Relaxed crystal structures

TlIn2GaSe4 (I222), relaxed in r2SCAN:
{"group": "I222", "cell": {"a": 6.65, "b": 8.118, "c": 8.159}, "sites": [["Tl", "2a", 0, 0, 0], ["In", "2b", 0.5, 0, 0], ["In", "2d", 0, 0.5, 0], ["Ga", "2c", 0, 0, 0.5], ["Se", "8k", 0.2302, 0.1661, 0.6645]]}

TlInGa2Se4 (I422), relaxed in r2SCAN:
{"group": "I422", "cell": {"a": 8.123, "c": 6.402}, "sites": [["Tl", "2a", 0, 0, 0], ["In", "2b", 0, 0, 0.5], ["Ga", "4c", 0, 0.5, 0], ["Se", "8j", 0.1599, 0.6599, 0.25]]}

Tl3In5Se8 (P422), relaxed in r2SCAN:
{"group": "P422", "cell": {"a": 8.169, "c": 6.886}, "sites": [["Tl", "1a", 0, 0, 0], ["Tl", "1b", 0, 0, 0.5], ["Tl", "1c", 0.5, 0.5, 0], ["In", "1d", 0.5, 0.5, 0.5], ["In", "2e", 0.5, 0, 0], ["In", "2f", 0.5, 0, 0.5], ["Se", "8p", 0.1718, 0.3294, 0.7496]]}
